Relaxed surfaces of TiSi (Pnma)

Miller indices refer to the conventional cell with roughly a = 6.5 Å, b = 3.6 Å, c = 5.0 Å. A slab's termination, or an adsorbate's site, needn't be the most stable one. Unless it was free, the lattice is the bulk crystal's, which may come from another functional.

A (210) slab (20 Si and 20 Ti atoms), relaxed in r2SCAN:
40
Lattice="4.9899 0 0 0 9.7516 0 0 0 25.1783" pbc="T T F"
Si 4.234 4.38 7.236
Si 3.251 9.256 7.236
Ti 3.099 2.012 7.641
Ti 4.386 6.888 7.641
Si 0.665 2.609 7.905
Si 1.83 7.485 7.905
Ti 0.656 0.035 8.067
Ti 1.839 4.91 8.067
Si 4.331 1.674 9.782
Si 3.154 6.55 9.782
Ti 4.346 4.247 9.901
Ti 3.139 9.123 9.901
Ti 1.88 2.249 10.379
Ti 0.615 7.124 10.379
Si 1.761 4.807 10.58
Si 0.734 9.683 10.58
Si 3.221 3.853 12.202
Si 4.264 8.729 12.202
Ti 4.351 1.543 12.351
Ti 3.134 6.419 12.351
Ti 0.639 4.441 12.828
Ti 1.856 9.316 12.828
Si 1.769 2.13 12.976
Si 0.726 7.006 12.976
Si 3.229 1.176 14.598
Si 4.256 6.052 14.598
Ti 3.109 3.735 14.8
Ti 4.375 8.611 14.8
Ti 0.644 1.736 15.277
Ti 1.851 6.612 15.277
Si 0.659 4.309 15.396
Si 1.836 9.185 15.396
Ti 3.151 1.073 17.111
Ti 4.334 5.949 17.111
Si 4.325 3.374 17.274
Si 3.16 8.25 17.274
Ti 1.891 3.971 17.538
Ti 0.604 8.847 17.538
Si 0.756 1.603 17.942
Si 1.739 6.479 17.942

A (211) slab (20 Si and 20 Ti atoms), relaxed in r2SCAN:
40
Lattice="6.1711 0 0 -1.8984 8.7657 0 0 0 24.5955" pbc="T T F"
Si 1.156 2.419 7.39
Ti 0.116 0.047 7.57
Si 4.221 6.261 7.838
Si 0.23 7.173 7.78
Ti 3.078 3.918 8.038
Ti 2.965 0.794 8.124
Si 5.059 2.34 8.111
Ti 0.038 4.632 8.586
Ti 2.151 6.924 9.476
Si 5.111 0.481 9.715
Ti 0.955 2.049 10.042
Si 4.213 5.262 10.057
Si 1.967 4.433 10.186
Ti -0.975 7.64 10.156
Si 2.905 0.457 10.593
Ti 4.055 2.771 10.653
Ti -0.013 4.943 11.688
Si 1.115 7.235 11.873
Ti 4.998 0.064 12.256
Si -0.175 2.452 12.334
Si 2.073 3.279 12.262
Ti 3.071 5.667 12.34
Si -1.115 7.262 12.723
Ti 1.911 0.788 12.908
Ti 4.014 2.96 13.943
Si -1.007 5.274 14.002
Si -0.068 1.298 14.409
Ti 0.975 6.857 14.439
Si 3.857 0.469 14.539
Ti 0.943 3.682 14.553
Si 2.959 5.25 14.88
Ti 4.021 7.573 15.12
Ti 1.861 1.099 16.01
Si 3.011 3.391 16.485
Ti -1.066 4.937 16.472
Ti 4.992 1.813 16.557
Si -0.23 7.324 16.815
Si 1.95 8.236 16.758
Ti 1.783 5.684 17.025
Si 0.743 3.312 17.206

A (001) slab (12 Si and 12 Ti atoms), relaxed in r2SCAN:
24
Lattice="3.631 0 0 0 6.5083 0 0 0 28.3888" pbc="T T F"
Si 2.723 3.446 7.409
Ti 0.908 5.13 7.509
Si 2.723 0.251 8.337
Ti 0.908 2.132 8.609
Ti 2.723 4.407 9.877
Si 0.908 6.224 9.908
Ti 2.723 1.146 11.014
Si 0.908 2.965 11.002
Ti 0.908 5.355 12.343
Si 2.723 3.531 12.435
Si 2.723 0.288 13.462
Ti 0.908 2.101 13.558
Ti 2.723 4.408 14.831
Si 0.908 6.221 14.927
Ti 2.723 1.153 16.046
Si 0.908 2.977 15.954
Si 2.723 3.543 17.387
Ti 0.908 5.363 17.375
Si 2.723 0.285 18.48
Ti 0.908 2.102 18.512
Ti 2.723 4.376 19.78
Si 0.908 6.257 20.052
Ti 2.723 1.378 20.879
Si 0.908 3.062 20.98

A (110) slab (16 Si and 16 Ti atoms), relaxed in r2SCAN:
32
Lattice="4.9899 0 0 0 7.4526 0 0 0 26.9138" pbc="T T F"
Ti 4.45 3.259 7.626
Si 1.955 4.095 7.687
Si 4.251 0.813 7.923
Ti 1.867 1.621 8.568
Ti 3.116 6.142 8.991
Si 0.682 6.865 9.173
Si 3.172 3.699 9.687
Ti 0.618 4.437 10.028
Ti 4.347 1.561 10.518
Si 1.765 2.315 10.985
Si 4.302 6.554 11.197
Ti 1.869 7.292 11.613
Ti 3.134 4.432 12.124
Si 0.717 5.174 12.515
Si 3.223 1.952 12.819
Ti 0.644 2.713 13.236
Ti 4.346 7.261 13.677
Si 1.767 0.57 14.095
Si 4.273 4.8 14.399
Ti 1.856 5.543 14.79
Ti 3.121 2.683 15.301
Si 0.688 3.421 15.717
Si 3.225 0.207 15.928
Ti 0.642 0.961 16.396
Ti 4.372 5.538 16.886
Si 1.818 6.276 17.227
Si 4.308 3.11 17.741
Ti 1.874 3.833 17.922
Ti 3.123 0.901 18.346
Si 0.739 1.709 18.991
Si 3.034 5.88 19.226
Ti 0.54 6.715 19.288
